Relaxed crystal structures

TlRu(PO4)2 (R-3), relaxed in r2SCAN:
{"group": "R-3", "cell": {"a": 4.802, "c": 25.65}, "sites": [["Tl", "3a", 0, 0, 0], ["Ru", "3b", 0, 0, 0.5], ["P", "6c", 0, 0, 0.2327], ["O", "6c", 0, 0, 0.2907], ["O", "18f", 0.0154, 0.3824, 0.8773]]}

SrRu2O6 (P-31m), relaxed in PBE:
{"group": "P-31m", "cell": {"a": 5.275, "c": 5.254}, "sites": [["Sr", "1a", 0, 0, 0], ["Ru", "2d", "1/3", "2/3", 0.5], ["O", "6k", 0.3805, 0, 0.301]]}

AgRuO3 (Fd-3m), relaxed in r2SCAN:
{"group": "Fd-3m", "origin": 2, "cell": {"a": 10.1}, "sites": [["Ag", "16d", 0.5, 0.5, 0.5], ["Ru", "16c", 0, 0, 0], ["O", "48f", 0.3219, 0.125, 0.125]]}

KRuO3 (Fd-3m), relaxed in r2SCAN:
{"group": "Fd-3m", "origin": 2, "cell": {"a": 10.312}, "sites": [["K", "16d", 0.5, 0.5, 0.5], ["Ru", "16c", 0, 0, 0], ["O", "48f", 0.3152, 0.125, 0.125]]}

CsRu2O5F (I41md), relaxed in r2SCAN:
{"group": "I4_1md", "cell": {"a": 7.288, "c": 10.023}, "sites": [["Cs", "4a", 0, 0, 0.5], ["Ru", "8b", 0, 0.2651, 0.1267], ["F", "4a", 0, 0, 0.2066], ["O", "4a", 0, 0, 0.7973], ["O", "16c", 0.1823, 0.1833, 0.0015]]}

CsRu2O5F (Imma), relaxed in r2SCAN:
{"group": "Imma", "cell": {"a": 7.178, "b": 7.33, "c": 10.081}, "sites": [["Cs", "4e", 0, 0.25, 0.6119], ["Ru", "4a", 0, 0, 0], ["Ru", "4c", 0.25, 0.25, 0.25], ["F", "4e", 0, 0.25, 0.9162], ["O", "4e", 0, 0.25, 0.3187], ["O", "16j", 0.1884, 0.0679, 0.1209]]}

CsRu2O5(OH) (Cc), relaxed in r2SCAN:
{"group": "Cc", "cell": {"a": 10.078, "b": 10.356, "c": 7.221, "beta": 134.22}, "sites": [["Cs", "4a", 0.3575, 0.9014, 0.735], ["Ru", "4a", 0.8593, 0.0062, -0.044], ["Ru", "4a", 0.5961, 0.7438, 0.4301], ["O", "4a", 0.6505, 0.8704, 0.7023], ["H", "4a", 0.6719, 0.8092, 0.8215], ["O", "4a", 0.0548, 0.8753, 0.6941], ["O", "4a", 0.0416, 0.8767, 0.0671], ["O", "4a", 0.6711, 0.876, 0.3326], ["O", "4a", 0.8532, 0.693, 0.6904], ["O", "4a", 0.8516, 0.0593, 0.6933]]}

KRu2O5(OH) (Cc), relaxed in r2SCAN:
{"group": "Cc", "cell": {"a": 9.936, "b": 10.335, "c": 7.191, "beta": 133.79}, "sites": [["K", "4a", 0.3575, 0.9334, 0.735], ["Ru", "4a", 0.8412, 0.0059, -0.1314], ["Ru", "4a", 0.578, 0.7431, 0.3409], ["O", "4a", 0.6244, 0.8714, 0.6099], ["H", "4a", 0.637, 0.8111, 0.724], ["O", "4a", 0.0395, 0.8749, 0.6033], ["O", "4a", 0.0197, 0.8768, -0.0279], ["O", "4a", 0.6508, 0.8757, 0.2408], ["O", "4a", 0.8341, 0.6898, 0.5979], ["O", "4a", 0.8302, 0.0572, 0.6023]]}

RbRuO3 (Fd-3m), relaxed in r2SCAN:
{"group": "Fd-3m", "origin": 2, "cell": {"a": 10.443}, "sites": [["Rb", "16d", 0.5, 0.5, 0.5], ["Ru", "16c", 0, 0, 0], ["O", "48f", 0.3112, 0.125, 0.125]]}
